Relaxed structures: Fm-3m TiC(100) on Ibam SiSe2(010)

4 cells of TiC(100) on 1 of SiSe2(010), with [01-1] along [001]; the film is strained by −1.8% and −4.4% in the plane and +1.6% along its normal. The learned potential PET-MAD placed the film on the substrate, for up to three pairs of terminations. DFT then relaxed up to 6 Å on each side of the interface, with the rest of the substrate held and the rest of the film rigid, and the same atoms of each slab alone.

The slab of Ibam SiSe2(010) alone (16 Se and 8 Si atoms), relaxed in r2SCAN+rVV10:
24
Lattice="5.8508 0 0 0 6.0077 0 0 0 30.24" pbc="T T F"
Se 2.925 1.771 6.628
Se 5.848 4.267 6.638
Si 1.46 3.014 7.855
Si 4.387 3.014 7.858
Se 0 1.739 9.058
Se 2.922 4.278 9.067
Se 2.925 1.283 11.521
Se 0 4.725 11.521
Si 1.463 0 12.718
Si 4.388 0 12.718
Se 0 1.283 13.914
Se 2.925 4.725 13.914
Se 2.925 1.721 16.342
Se 0 4.287 16.342
Si 1.463 3.004 17.538
Si 4.388 3.004 17.538
Se 0 1.721 18.735
Se 2.925 4.287 18.735
Se 2.93 1.267 21.19
Se 0.005 4.736 21.186
Si 1.467 6.005 22.393
Si 4.392 6.004 22.394
Se 0.003 1.248 23.611
Se 2.93 4.752 23.612

The strained slab of Fm-3m TiC(100) alone (24 C and 24 Ti atoms), relaxed in r2SCAN+rVV10:
48
Lattice="5.8508 0 0 0 6.0077 0 0 0 25.6" pbc="T T F"
C 1.47 2.996 7.274
C 4.395 2.996 7.274
C 1.47 6 7.274
C 4.395 6 7.274
Ti 0.007 1.494 7.389
Ti 2.933 1.494 7.389
Ti 0.007 4.498 7.389
Ti 2.933 4.498 7.389
C 0.007 1.494 9.498
C 2.933 1.494 9.498
Ti 1.47 2.996 9.54
Ti 4.395 2.996 9.54
C 0.007 4.498 9.498
C 2.933 4.498 9.498
Ti 1.47 6 9.54
Ti 4.395 6 9.54
Ti 0.007 1.494 11.711
Ti 2.933 1.494 11.711
C 1.47 2.996 11.694
C 4.395 2.996 11.694
Ti 0.007 4.498 11.711
Ti 2.933 4.498 11.711
C 1.47 6 11.694
C 4.395 6 11.694
C 0.008 1.493 13.903
C 2.934 1.493 13.903
Ti 1.47 2.996 13.888
Ti 4.395 2.996 13.888
C 0.008 4.497 13.903
C 2.934 4.497 13.903
Ti 1.47 6 13.888
Ti 4.395 6 13.888
Ti 0.008 1.495 16.06
Ti 2.933 1.495 16.06
C 1.469 2.995 16.084
C 4.395 2.995 16.084
Ti 0.008 4.498 16.06
Ti 2.933 4.498 16.06
C 1.469 5.998 16.084
C 4.395 5.998 16.084
Ti 1.47 2.996 18.186
Ti 4.395 2.996 18.186
Ti 1.47 6 18.186
Ti 4.395 6 18.186
C 0.008 1.494 18.301
C 2.933 1.494 18.301
C 0.008 4.498 18.301
C 2.933 4.498 18.301
